Relaxed crystal structures

LiAlF4 (Cccm), relaxed in r2SCAN+rVV10:
{"group": "Cccm", "cell": {"a": 11.322, "b": 4.803, "c": 5.187}, "sites": [["Li", "4a", 0, 0, 0.25], ["Al", "4e", 0.25, 0.25, 0], ["F", "8l", 0.1006, 0.135, 0], ["F", "8g", 0.2875, 0, 0.25]]}

LiAlF4 (C2/c), relaxed in r2SCAN+rVV10:
{"group": "C2/c", "cell": {"a": 11.258, "b": 4.773, "c": 5.119, "beta": 88.63}, "sites": [["Li", "4e", 0, -0.055, 0.25], ["Al", "4c", 0.25, 0.25, 0], ["F", "8f", 0.0989, 0.1422, 0.0218], ["F", "8f", 0.2857, 0.0454, 0.2874]]}

LiF (P42/mnm), relaxed in r2SCAN+rVV10:
{"group": "P4_2/mnm", "cell": {"a": 5.133, "c": 3.082}, "sites": [["Li", "4g", 0.3233, 0.6767, 0], ["F", "4f", 0.3124, 0.3124, 0]]}

Li3AlF6 (R-3m), relaxed in r2SCAN+rVV10:
{"group": "R-3m", "cell": {"a": 8.506, "c": 11.427}, "sites": [["Li", "18f", 0.2938, 0, 0], ["Al", "6c", 0, 0, 0.1976], ["F", "18h", 0.1003, 0.8997, 0.7112], ["F", "18h", 0.1012, 0.8988, 0.1084]]}

LiAlF4 (P3121), relaxed in r2SCAN+rVV10:
{"group": "P3_121", "cell": {"a": 5.007, "c": 11.353}, "sites": [["Li", "3a", 0.4364, 0, "1/3"], ["Al", "3b", 0.4251, 0, "5/6"], ["F", "6c", 0.4198, 0.3364, 0.384], ["F", "6c", 0.3852, 0.3015, 0.873]]}
